Relaxed structures from a DFT study of an O vacancy in a stack of amorphous ZrO2 between Pt(111) electrodes

They can include metastable forms and reference structures, such as a clean host or a free molecule. Learned potentials proposed many of the starting structures, and made any amorphous part.

A periodic cell (O89Pt75Zr45), relaxed in r2SCAN:
209
Lattice="10.0476 0 0 0.3865 10.0402 0 0.5247 0.1948 28.5587" pbc="T T T"
Pt 5.523 2.523 0.046
Pt 0.838 3.829 0.015
Pt 6.254 5.22 0.026
Pt 4.377 7.183 0.018
Pt 8.247 3.191 0.075
Pt 3.572 4.528 0.062
Pt 9.001 5.81 0.137
Pt 5.165 9.884 0.103
Pt 7.045 7.877 0.245
Pt 1.743 0.676 2.223
Pt 1.353 8.063 2.186
Pt 4.389 1.401 2.312
Pt 2.468 3.375 2.331
Pt 5.206 4.074 2.331
Pt 3.244 6.052 2.311
Pt 4.061 8.734 2.349
Pt 9.467 10.052 2.291
Pt 7.134 2.059 2.353
Pt 9.824 2.689 2.368
Pt 7.893 4.723 2.423
Pt 0.587 5.39 2.387
Pt 5.959 6.723 2.422
Pt 8.702 7.39 2.416
Pt 6.77 9.474 2.39
Pt 2.898 7.593 4.532
Pt 3.283 0.221 4.581
Pt 6.011 0.93 4.598
Pt 8.711 1.562 4.619
Pt 1.359 2.212 4.56
Pt 4.07 2.921 4.563
Pt 9.499 4.267 4.647
Pt 2.147 4.912 4.634
Pt 4.858 5.593 4.594
Pt 5.648 8.281 4.609
Pt 8.36 8.965 4.628
Pt 0.986 9.594 4.58
Pt 6.797 3.585 4.65
Pt 7.607 6.27 4.691
Pt 10.283 6.96 4.665
Pt 2.927 1.736 6.805
Pt 5.65 2.448 6.847
Pt 4.495 7.163 6.789
Pt 5.266 9.839 6.816
Pt 7.599 0.478 6.937
Pt 0.232 1.099 6.892
Pt 8.357 3.118 6.923
Pt 1.027 3.758 6.854
Pt 3.745 4.454 6.851
Pt 6.454 5.116 6.883
Pt 1.802 6.47 6.882
Pt 7.212 7.847 6.864
Pt 2.508 9.136 6.871
Pt 9.167 5.769 7.008
Pt 9.847 8.476 6.995
Pt 4.484 1.31 9.144
Pt 2.597 3.253 9.106
Pt 3.422 6.056 9.099
Pt 6.061 6.692 9.062
Pt 4.102 8.749 9.116
Pt 9.864 2.641 9.182
Pt 5.285 3.949 9.19
Pt 0.656 5.278 9.202
Pt 1.388 8.05 9.156
Pt 6.759 9.37 9.189
Pt 1.758 0.691 9.307
Pt 7.136 1.976 9.336
Pt 7.936 4.603 9.319
Pt 8.671 7.307 9.309
Pt 9.453 10.044 9.317
O 1.27 4.984 11.186
O 1.255 7.844 11.173
O 3.796 6.358 11.26
O 8.253 6.865 11.475
O 9.193 0.19 11.594
Zr 3.185 4.278 11.576
Zr 5.936 6.395 11.654
Zr 9.396 4.935 11.82
O 9.931 2.745 11.91
O 3.498 10.065 11.956
Zr 1.185 1.121 12.088
Zr 7.95 1.892 12.078
Zr 3.023 8.101 12.069
O 5.178 4.509 12.172
Zr 9.578 8.241 12.371
O 2.762 2.476 12.517
O 7.793 3.893 12.58
O 5.917 1.81 12.696
O 5.334 8.256 12.656
Zr 4.711 0.368 13.158
O 1.434 9.253 13.227
O 10.159 6.301 13.254
O 6.562 6.099 13.536
O 2.66 4.765 13.561
O 3.247 7.285 13.917
O 8.172 1.406 13.984
Zr 6.144 4.08 13.977
O 8.761 8.684 14.048
O 0.956 1.633 14.254
Zr 2.515 2.995 14.593
O 3.364 0.687 14.685
Zr 1.61 6.137 14.671
Zr 5.417 7.395 14.752
O 6.054 9.573 14.907
O 4.563 3.201 15.009
O 0.707 4.058 15.187
Zr 1.846 9.755 15.215
O 7.8 3.965 15.273
Zr 9.209 2.424 15.378
O 5.466 5.454 15.631
Zr 8.081 9.334 15.817
O 7.13 7.414 15.891
O 1.481 7.861 15.871
O 9.75 0.285 15.959
O 4.281 8.053 16.344
O 2.63 5.484 16.357
Zr 4.843 10.098 16.584
Zr 7.455 5.54 16.674
O 7.602 1.202 16.828
O 2.562 3.005 16.778
Zr 4.418 4.16 17.028
O 9.431 5.707 16.973
O 2.45 0.18 17.105
O 9.81 2.576 17.32
Zr 0.937 4.391 17.392
O 4.744 1.787 17.539
O 8.92 8.664 17.51
O 6.365 3.966 17.586
Zr 2.678 7.429 17.645
O 6.158 9.293 17.895
Zr 9.546 0.458 18.089
O 4.329 6.005 18.283
O 1.375 6.174 18.433
O 7.474 6.481 18.538
Zr 6.636 2.024 18.586
Zr 2.662 1.902 18.654
O 1.053 8.678 18.699
Zr 9.616 7.186 18.824
Zr 5.619 7.713 19.044
O 1.486 3.548 19.149
O 4.078 3.456 19.139
O 0.979 0.993 19.326
O 3.65 8.247 19.269
O 8.131 0.675 19.471
O 7.496 3.302 19.878
O 9.568 5.349 19.901
O 3.293 0.814 20.283
O 5.822 1.283 20.281
Zr 4.145 5.073 20.303
Zr 7.62 5.141 20.334
O 5.858 6.065 20.337
Zr 2.059 9.368 20.516
O 8.606 8.048 20.552
O 5.969 8.607 20.886
O 2.38 5.529 20.976
Zr 0.877 4.167 21.064
Zr 7.528 9.881 21.113
O 1.003 7.687 21.258
Zr 4.347 1.806 21.702
O 2.208 2.777 21.753
O 4.894 3.786 21.841
O 0.618 0.306 21.931
O 3.293 8.751 22.112
O 8.063 5.646 22.237
O 4.368 6.458 22.176
O 9.693 3.114 22.344
Zr 9.357 7.358 22.453
O 5.859 0.607 22.666
O 10.56 5.537 22.703
Zr 2.329 6.782 22.709
Zr 5.093 8.365 22.793
O 8.133 8.989 23.025
Zr 1.081 1.694 23.146
O 3.303 1.405 23.524
Zr 5.072 5.067 23.537
Zr 8.967 4.378 23.817
O 2.941 5.004 23.804
O 0.947 7.917 23.846
O 6.839 4.058 24.021
O 5.957 6.859 24.077
O 8.92 1.295 24.211
O 3.542 7.61 24.483
O 9.004 6.285 24.578
O 5.399 9.396 24.633
Zr 7.092 0.244 24.656
O 0.853 3.362 24.845
O 1.377 0.569 25.137
Zr 3.738 0.941 25.399
O 5.726 1.766 25.361
O 4.686 4.611 25.535
Zr 1.853 8.438 25.526
Zr 2.532 4.458 25.683
O 8.541 3.595 25.83
Zr 5.291 7.665 25.838
O 7.279 8.501 25.847
Zr 9.748 1.851 25.981
Zr 6.483 3.63 26.026
Zr 8.559 7.027 26.304
O 3.141 2.572 26.415
O 2.098 6.36 26.367
O 8.047 0.831 26.496
O 6.793 5.84 26.518
O 10.1 8.408 26.501
O 3.65 9.192 26.468
Pt 7.949 0.71 28.539
Pt 0.639 1.375 28.548
Pt 3.327 2.101 28.464
Pt 2.162 6.63 28.457
Pt 3.041 9.401 28.475
Pt 10.322 8.71 28.551

A periodic cell (O89Pt75Zr45), relaxed in r2SCAN:
209
Lattice="10.0476 0 0 0.3865 10.0402 0 0.5247 0.1948 28.5587" pbc="T T T"
Pt 0.844 3.852 0.003
Pt 6.258 5.234 0.021
Pt 4.377 7.195 0.02
Pt 5.52 2.536 0.05
Pt 8.249 3.211 0.061
Pt 3.568 4.543 0.057
Pt 9.015 5.826 0.115
Pt 5.169 9.897 0.092
Pt 7.044 7.889 0.228
Pt 1.763 0.689 2.224
Pt 1.376 8.068 2.174
Pt 9.103 0.025 2.269
Pt 4.405 1.412 2.308
Pt 7.157 2.082 2.334
Pt 2.484 3.386 2.336
Pt 5.225 4.097 2.318
Pt 3.265 6.061 2.316
Pt 4.08 8.744 2.347
Pt 9.851 2.703 2.367
Pt 7.921 4.738 2.408
Pt 0.605 5.395 2.389
Pt 5.983 6.739 2.416
Pt 8.725 7.399 2.383
Pt 6.789 9.491 2.366
Pt 4.106 2.945 4.549
Pt 2.934 7.6 4.535
Pt 3.314 0.243 4.572
Pt 6.033 0.95 4.563
Pt 8.746 1.579 4.594
Pt 1.391 2.229 4.582
Pt 6.838 3.602 4.626
Pt 4.893 5.609 4.59
Pt 10.33 6.96 4.64
Pt 5.679 8.296 4.597
Pt 8.392 8.973 4.572
Pt 1.024 9.609 4.556
Pt 9.541 4.265 4.659
Pt 2.176 4.915 4.651
Pt 7.655 6.278 4.664
Pt 7.636 0.491 6.835
Pt 2.973 1.767 6.809
Pt 5.697 2.472 6.806
Pt 3.791 4.467 6.846
Pt 4.543 7.174 6.794
Pt 7.271 7.851 6.818
Pt 5.302 9.854 6.79
Pt 0.284 1.129 6.895
Pt 8.434 3.135 6.925
Pt 1.077 3.769 6.914
Pt 6.511 5.141 6.854
Pt 1.864 6.493 6.893
Pt 9.917 8.484 6.905
Pt 2.566 9.164 6.854
Pt 9.239 5.788 6.993
Pt 4.564 1.327 9.105
Pt 2.696 3.271 9.141
Pt 5.372 3.99 9.15
Pt 3.507 6.083 9.107
Pt 6.135 6.734 9.062
Pt 1.45 8.086 9.147
Pt 4.178 8.766 9.119
Pt 6.847 9.393 9.101
Pt 7.223 2.007 9.199
Pt 0.776 5.326 9.22
Pt 9.531 10.056 9.161
Pt 1.847 0.696 9.316
Pt 9.974 2.676 9.295
Pt 8.016 4.663 9.252
Pt 8.749 7.351 9.259
O 1.356 5.059 11.224
O 3.84 6.215 11.218
O 1.299 8.042 11.16
O 8.338 6.891 11.491
O 10.023 2.7 11.553
Zr 3.223 4.191 11.629
Zr 9.443 5.023 11.712
Zr 6.033 6.199 11.671
O 9.214 0.224 11.865
Zr 7.981 1.869 11.886
Zr 1.218 0.959 11.973
O 6.027 1.334 12.049
Zr 3.121 8.001 12.071
O 3.569 9.957 12.103
O 5.2 4.346 12.211
O 7.836 3.952 12.355
O 2.82 2.31 12.53
Zr 9.574 8.261 12.527
O 5.32 7.888 12.596
Zr 4.615 0.829 13.263
O 10.176 6.32 13.279
O 1.456 9.143 13.286
O 2.65 4.607 13.621
O 6.636 5.948 13.579
O 3.229 7.117 13.899
O 7.741 1.965 13.951
Zr 6.362 3.863 13.951
O 0.762 1.674 14.145
O 8.676 8.785 14.15
O 4.735 2.626 14.403
Zr 2.438 2.847 14.61
Zr 5.347 7.261 14.626
Zr 1.607 6.076 14.678
O 3.074 0.702 14.837
O 5.865 9.592 14.821
Zr 1.651 9.741 15.217
O 0.698 4.028 15.254
O 7.908 4.094 15.344
Zr 9.156 2.447 15.39
O 5.328 5.235 15.542
O 1.39 7.83 15.845
O 7.006 7.35 15.86
O 9.581 0.365 15.957
Zr 7.878 9.306 15.955
O 4.206 7.933 16.29
O 2.562 5.534 16.436
Zr 4.673 9.955 16.538
O 2.69 3.034 16.731
Zr 7.405 5.551 16.696
O 7.48 1.214 16.881
O 9.38 5.731 17.041
O 2.681 10.042 17.144
Zr 4.324 4.369 17.162
O 9.767 2.616 17.348
Zr 0.881 4.428 17.43
O 8.882 8.658 17.531
O 6.283 3.958 17.561
Zr 2.593 7.524 17.634
O 4.628 1.531 17.658
O 6.171 9.13 17.734
Zr 9.488 0.497 18.117
O 4.263 6.021 18.358
O 1.335 6.236 18.466
Zr 6.499 2.036 18.604
O 7.429 6.481 18.571
Zr 2.694 1.873 18.664
O 0.966 8.714 18.754
Zr 9.57 7.188 18.859
O 1.597 3.59 19.128
Zr 5.594 7.746 19.094
O 4.182 3.408 19.174
O 3.646 8.338 19.219
O 0.952 1.039 19.314
O 8.081 0.704 19.493
O 7.34 3.314 19.921
O 9.541 5.27 19.858
O 3.232 0.841 20.337
O 5.764 1.213 20.302
Zr 4.149 5.021 20.395
Zr 7.592 5.139 20.353
O 5.821 6.063 20.353
Zr 2.008 9.389 20.535
O 8.558 8.036 20.581
O 5.945 8.621 20.934
O 2.374 5.553 20.969
Zr 0.873 4.174 21.062
Zr 7.524 9.896 21.152
O 0.957 7.689 21.273
Zr 4.347 1.799 21.741
O 2.205 2.812 21.786
O 0.58 0.327 21.937
O 4.886 3.77 21.915
O 3.262 8.718 22.085
O 8.056 5.643 22.246
O 4.358 6.436 22.208
O 9.678 3.12 22.325
Zr 9.335 7.357 22.484
O 5.919 0.687 22.708
O 10.554 5.527 22.695
Zr 2.308 6.782 22.717
Zr 5.052 8.344 22.825
O 8.136 8.998 23.05
Zr 1.065 1.71 23.162
O 3.29 1.361 23.521
Zr 5.068 5.071 23.596
Zr 8.961 4.364 23.824
O 2.929 5.022 23.837
O 0.938 7.913 23.857
O 6.837 4.064 24.047
O 5.951 6.864 24.1
O 8.923 1.334 24.208
O 3.541 7.647 24.469
O 9.003 6.279 24.574
O 5.409 9.409 24.629
Zr 7.092 0.272 24.655
O 0.842 3.368 24.834
O 1.361 0.58 25.142
Zr 3.743 0.951 25.412
O 5.713 1.784 25.381
Zr 1.854 8.453 25.532
O 4.675 4.608 25.573
Zr 2.519 4.471 25.711
O 8.546 3.612 25.849
Zr 5.313 7.696 25.866
O 7.283 8.517 25.852
Zr 9.752 1.863 25.995
Zr 6.491 3.639 26.06
Zr 8.565 7.034 26.302
O 3.116 2.576 26.41
O 2.106 6.389 26.369
O 8.043 0.853 26.49
O 6.79 5.861 26.512
O 10.092 8.429 26.487
O 3.657 9.206 26.466
Pt 7.95 0.725 28.533
Pt 3.325 2.116 28.468
Pt 2.167 6.663 28.456
Pt 10.321 8.731 28.536
Pt 3.046 9.42 28.474
Pt 0.649 1.397 28.55

A periodic cell (O89Pt75Zr45), relaxed in r2SCAN:
209
Lattice="10.0476 0 0 0.3865 10.0402 0 0.5247 0.1948 28.5587" pbc="T T T"
Pt 8.245 3.229 0.043
Pt 3.575 4.556 0.041
Pt 6.256 5.247 0.013
Pt 4.379 7.207 0.017
Pt 5.523 2.554 0.053
Pt 9.012 5.84 0.096
Pt 5.171 9.918 0.097
Pt 7.04 7.902 0.215
Pt 1.37 8.09 2.148
Pt 9.087 0.046 2.226
Pt 1.754 0.711 2.205
Pt 4.391 1.443 2.31
Pt 7.144 2.112 2.331
Pt 9.839 2.725 2.329
Pt 2.481 3.414 2.305
Pt 5.219 4.127 2.33
Pt 3.258 6.087 2.309
Pt 8.714 7.42 2.349
Pt 4.067 8.77 2.342
Pt 6.774 9.524 2.346
Pt 7.906 4.762 2.395
Pt 0.599 5.418 2.35
Pt 5.972 6.773 2.41
Pt 8.728 1.611 4.548
Pt 1.384 2.266 4.526
Pt 2.911 7.638 4.535
Pt 8.366 9.01 4.515
Pt 1.007 9.634 4.508
Pt 3.284 0.274 4.566
Pt 5.999 1.003 4.566
Pt 4.085 2.988 4.556
Pt 9.52 4.294 4.609
Pt 2.179 4.961 4.618
Pt 4.879 5.657 4.602
Pt 7.619 6.299 4.647
Pt 10.31 6.976 4.588
Pt 5.65 8.345 4.589
Pt 6.8 3.642 4.653
Pt 7.603 0.538 6.797
Pt 0.256 1.176 6.811
Pt 2.937 1.807 6.782
Pt 1.04 3.824 6.822
Pt 4.495 7.22 6.798
Pt 7.239 7.911 6.761
Pt 9.902 8.537 6.812
Pt 5.264 9.891 6.784
Pt 5.658 2.514 6.861
Pt 8.372 3.177 6.881
Pt 3.755 4.519 6.866
Pt 6.462 5.185 6.901
Pt 9.192 5.816 6.93
Pt 1.824 6.525 6.896
Pt 2.527 9.202 6.862
Pt 6.099 6.857 9.037
Pt 9.106 0.07 9.112
Pt 4.47 1.332 9.091
Pt 2.562 3.301 9.075
Pt 3.469 6.143 9.149
Pt 8.722 7.455 9.104
Pt 1.388 8.119 9.139
Pt 4.124 8.808 9.12
Pt 6.811 9.462 9.101
Pt 7.218 2.038 9.244
Pt 9.879 2.703 9.154
Pt 5.306 3.965 9.171
Pt 0.665 5.362 9.18
Pt 1.746 0.752 9.295
Pt 7.995 4.74 9.273
O 1.276 5.084 11.162
O 1.204 7.992 11.162
O 5.125 3.967 11.276
O 3.928 6.221 11.285
Zr 6.245 5.721 11.43
Zr 3.112 4.21 11.592
O 8.184 6.718 11.797
O 9.139 0.281 11.865
Zr 7.893 1.922 11.944
Zr 9.439 4.945 11.874
O 3.362 9.981 11.938
Zr 3.055 7.97 12.017
Zr 1.112 1.019 12.137
O 9.837 2.857 12.107
O 5.972 1.353 12.263
O 7.514 4.096 12.36
O 2.722 2.388 12.534
Zr 9.509 8.23 12.476
O 5.204 8.333 12.799
Zr 4.634 0.276 13.132
O 10.227 6.322 13.302
O 1.386 9.183 13.302
O 5.809 5.708 13.385
O 2.729 4.668 13.595
O 3.173 7.186 13.883
O 7.72 2.065 14.04
O 8.691 8.822 14.101
Zr 6.381 3.871 14.22
O 0.885 1.605 14.264
Zr 2.549 2.896 14.606
O 3.265 0.663 14.72
Zr 1.649 6.091 14.7
Zr 5.331 7.299 14.668
O 6.022 9.612 14.945
O 4.656 3.074 14.971
O 0.754 4.021 15.218
Zr 1.783 9.699 15.243
O 8.001 4.191 15.345
Zr 9.259 2.433 15.376
O 7.138 7.321 15.717
O 5.53 5.388 15.756
O 9.666 0.306 15.945
O 1.446 7.806 15.911
Zr 7.968 9.28 15.931
O 4.199 8.011 16.227
O 2.668 5.465 16.412
Zr 4.789 10.037 16.56
O 2.613 2.98 16.784
Zr 7.459 5.603 16.776
O 7.567 1.162 16.899
O 2.397 0.137 17.127
Zr 4.439 4.16 17.065
O 9.461 5.731 17.087
O 9.778 2.605 17.324
Zr 0.955 4.391 17.425
O 4.733 1.664 17.61
O 6.405 3.898 17.587
O 8.927 8.623 17.559
Zr 2.699 7.415 17.654
O 6.189 9.109 17.752
Zr 9.534 0.445 18.095
O 4.372 6.009 18.319
O 1.43 6.16 18.493
Zr 6.626 2.014 18.618
O 7.485 6.5 18.618
Zr 2.687 1.863 18.659
O 1.066 8.671 18.714
Zr 9.664 7.17 18.895
O 4.129 3.439 19.138
Zr 5.648 7.729 19.131
O 1.527 3.527 19.158
O 3.69 8.287 19.243
O 0.975 0.992 19.317
O 8.15 0.682 19.506
O 9.574 5.311 19.927
O 7.437 3.285 19.962
O 3.277 0.817 20.323
O 5.804 1.205 20.28
Zr 4.163 5.052 20.316
Zr 7.629 5.121 20.384
O 5.87 6.057 20.388
Zr 2.051 9.365 20.523
O 8.598 8.059 20.596
O 2.399 5.511 20.983
O 5.981 8.638 20.962
Zr 0.895 4.146 21.077
O 0.985 7.659 21.235
Zr 7.574 9.911 21.168
Zr 4.384 1.801 21.723
O 2.221 2.774 21.785
O 0.598 0.293 21.927
O 4.902 3.775 21.858
O 3.275 8.703 22.09
O 4.369 6.43 22.197
O 9.696 3.105 22.341
O 8.069 5.644 22.272
Zr 9.358 7.354 22.477
O 6.013 0.774 22.715
O 10.57 5.52 22.708
Zr 2.323 6.76 22.707
Zr 5.067 8.31 22.814
Zr 1.082 1.677 23.148
O 8.149 8.982 23.064
O 3.328 1.345 23.5
Zr 5.084 5.046 23.562
Zr 8.985 4.364 23.831
O 2.95 4.999 23.818
O 0.959 7.914 23.836
O 6.854 4.043 24.038
O 5.964 6.838 24.092
O 8.954 1.31 24.203
O 3.555 7.622 24.469
Zr 7.105 0.276 24.635
O 9.025 6.277 24.583
O 5.423 9.4 24.591
O 0.859 3.363 24.835
O 1.393 0.57 25.126
Zr 3.758 0.943 25.392
O 5.718 1.775 25.389
Zr 1.873 8.443 25.516
O 4.692 4.594 25.55
Zr 2.537 4.461 25.694
O 8.561 3.608 25.85
Zr 5.323 7.682 25.848
O 7.279 8.524 25.855
Zr 9.772 1.859 25.979
Zr 6.499 3.629 26.044
Zr 8.568 7.045 26.294
O 3.128 2.569 26.394
O 2.115 6.381 26.354
O 8.047 0.874 26.48
O 6.791 5.865 26.507
O 10.102 8.439 26.46
O 3.68 9.2 26.452
Pt 2.169 6.671 28.437
Pt 7.959 0.737 28.514
Pt 0.657 1.411 28.525
Pt 3.335 2.128 28.456
Pt 1.371 4.06 28.544
Pt 10.325 8.748 28.503
Pt 3.053 9.427 28.453

A periodic cell (O89Pt75Zr45), relaxed in r2SCAN:
209
Lattice="10.0476 0 0 0.3865 10.0402 0 0.5247 0.1948 28.5587" pbc="T T T"
Pt 5.52 2.558 0.035
Pt 8.246 3.228 0.043
Pt 3.573 4.563 0.041
Pt 6.256 5.258 0.008
Pt 4.373 7.217 0.009
Pt 9.008 5.845 0.11
Pt 5.164 9.919 0.085
Pt 7.041 7.908 0.228
Pt 1.764 0.704 2.2
Pt 1.377 8.087 2.173
Pt 9.103 0.037 2.258
Pt 4.405 1.431 2.298
Pt 7.155 2.098 2.319
Pt 9.846 2.721 2.336
Pt 2.482 3.408 2.309
Pt 5.22 4.11 2.313
Pt 3.265 6.081 2.308
Pt 4.082 8.761 2.337
Pt 7.912 4.757 2.394
Pt 0.606 5.423 2.371
Pt 5.981 6.753 2.405
Pt 8.728 7.414 2.387
Pt 6.792 9.506 2.354
Pt 6.034 0.958 4.545
Pt 1.39 2.245 4.533
Pt 4.094 2.956 4.537
Pt 2.937 7.621 4.537
Pt 1.026 9.616 4.547
Pt 3.312 0.249 4.562
Pt 8.744 1.587 4.566
Pt 6.824 3.621 4.615
Pt 9.535 4.29 4.615
Pt 2.179 4.946 4.623
Pt 4.893 5.629 4.583
Pt 5.689 8.308 4.59
Pt 8.401 8.983 4.577
Pt 7.655 6.298 4.665
Pt 10.334 6.978 4.665
Pt 7.634 0.508 6.829
Pt 0.272 1.133 6.832
Pt 2.963 1.778 6.78
Pt 5.688 2.48 6.792
Pt 1.081 3.795 6.846
Pt 3.791 4.482 6.832
Pt 4.54 7.188 6.788
Pt 7.28 7.863 6.829
Pt 5.298 9.867 6.778
Pt 8.412 3.152 6.858
Pt 6.5 5.158 6.854
Pt 1.877 6.495 6.921
Pt 2.554 9.164 6.861
Pt 9.241 5.795 6.994
Pt 9.91 8.485 6.962
Pt 4.548 1.344 9.088
Pt 2.657 3.283 9.107
Pt 5.338 3.994 9.149
Pt 3.511 6.086 9.147
Pt 6.113 6.772 9.058
Pt 4.172 8.767 9.102
Pt 6.838 9.42 9.089
Pt 1.801 0.725 9.226
Pt 7.218 2.03 9.204
Pt 9.926 2.67 9.156
Pt 8.008 4.655 9.22
Pt 0.739 5.312 9.217
Pt 1.434 8.072 9.183
Pt 9.524 10.07 9.185
Pt 8.733 7.349 9.315
O 1.438 5.069 11.182
O 1.261 7.968 11.201
O 4.091 6.098 11.302
Zr 6.296 5.568 11.442
O 8.375 6.797 11.438
Zr 3.261 4.095 11.638
O 9.149 0.294 11.803
Zr 9.58 4.941 11.812
O 3.274 9.946 11.818
Zr 3.156 7.89 11.945
Zr 7.87 1.947 11.968
O 9.934 2.831 11.975
Zr 1.097 1.008 12.15
O 6.02 1.153 12.087
O 5.177 3.964 12.325
O 7.676 4.13 12.278
Zr 9.54 8.272 12.463
O 2.9 2.257 12.594
O 5.078 8.472 12.795
Zr 4.498 0.431 13.034
O 10.151 6.323 13.294
O 1.337 9.213 13.328
O 6.286 6.06 13.385
O 2.576 4.598 13.551
O 3.185 7.097 13.816
O 7.653 2.098 13.981
O 8.626 8.825 14.057
O 0.816 1.659 14.22
Zr 6.215 4.038 14.151
Zr 2.486 2.897 14.647
Zr 5.344 7.443 14.623
O 3.188 0.695 14.734
Zr 1.622 6.103 14.667
O 5.968 9.685 14.907
O 4.588 3.124 15.044
O 0.682 4.051 15.236
O 7.94 4.237 15.3
Zr 1.725 9.742 15.255
Zr 9.158 2.512 15.379
O 5.454 5.449 15.633
O 7.07 7.419 15.792
O 9.605 0.359 15.922
O 1.423 7.831 15.872
Zr 7.923 9.351 15.894
O 4.152 8.085 16.198
O 2.625 5.487 16.381
Zr 4.742 10.101 16.536
Zr 7.412 5.642 16.723
O 2.539 3.011 16.79
O 7.512 1.239 16.858
Zr 4.385 4.195 17.024
O 2.347 0.185 17.138
O 9.405 5.779 17.072
O 9.711 2.648 17.323
Zr 0.896 4.432 17.418
O 6.343 3.97 17.545
O 8.878 8.694 17.537
O 4.678 1.727 17.606
Zr 2.672 7.458 17.63
O 6.135 9.202 17.756
Zr 9.489 0.496 18.083
O 4.347 6.071 18.274
O 1.39 6.204 18.459
Zr 6.574 2.071 18.591
O 7.444 6.545 18.587
Zr 2.639 1.906 18.66
O 1.021 8.712 18.696
Zr 9.616 7.216 18.848
O 4.065 3.507 19.109
Zr 5.613 7.777 19.09
O 1.465 3.565 19.153
O 3.642 8.314 19.241
O 0.926 1.03 19.32
O 8.095 0.735 19.48
O 7.393 3.357 19.909
O 9.544 5.37 19.915
O 3.242 0.855 20.315
O 5.77 1.278 20.276
Zr 4.128 5.11 20.289
Zr 7.594 5.187 20.356
O 5.831 6.114 20.368
Zr 2.017 9.401 20.508
O 8.569 8.102 20.575
O 5.944 8.682 20.931
O 2.364 5.551 20.973
Zr 0.858 4.19 21.066
Zr 7.528 9.952 21.143
O 0.962 7.705 21.238
Zr 4.342 1.845 21.715
O 2.184 2.812 21.775
O 4.859 3.823 21.833
O 0.573 0.331 21.925
O 3.248 8.754 22.09
O 4.335 6.477 22.184
O 9.662 3.142 22.336
O 8.036 5.687 22.255
Zr 9.327 7.395 22.456
O 5.952 0.78 22.701
O 10.536 5.562 22.701
Zr 2.292 6.803 22.7
Zr 5.042 8.359 22.793
O 8.115 9.022 23.043
Zr 1.053 1.715 23.142
O 3.294 1.4 23.507
Zr 5.047 5.086 23.54
Zr 8.948 4.405 23.815
O 2.918 5.035 23.807
O 0.925 7.95 23.837
O 6.817 4.079 24.018
O 5.933 6.874 24.076
O 8.924 1.337 24.201
O 3.523 7.651 24.465
Zr 7.078 0.298 24.627
O 8.992 6.313 24.577
O 5.391 9.428 24.59
O 0.835 3.393 24.836
O 1.365 0.598 25.131
Zr 3.731 0.969 25.389
O 5.7 1.799 25.381
O 4.665 4.634 25.536
Zr 1.844 8.473 25.512
Zr 2.512 4.489 25.684
O 8.526 3.631 25.829
Zr 5.29 7.705 25.831
O 7.256 8.543 25.838
Zr 9.742 1.888 25.977
Zr 6.467 3.662 26.024
Zr 8.543 7.071 26.291
O 3.118 2.599 26.398
O 2.099 6.402 26.36
O 8.037 0.873 26.479
O 6.776 5.881 26.503
O 10.09 8.444 26.488
O 3.653 9.22 26.451
Pt 3.319 2.138 28.447
Pt 2.164 6.674 28.446
Pt 7.945 0.743 28.515
Pt 0.643 1.41 28.534
Pt 1.365 4.065 28.545
Pt 10.32 8.748 28.531
Pt 3.045 9.44 28.458
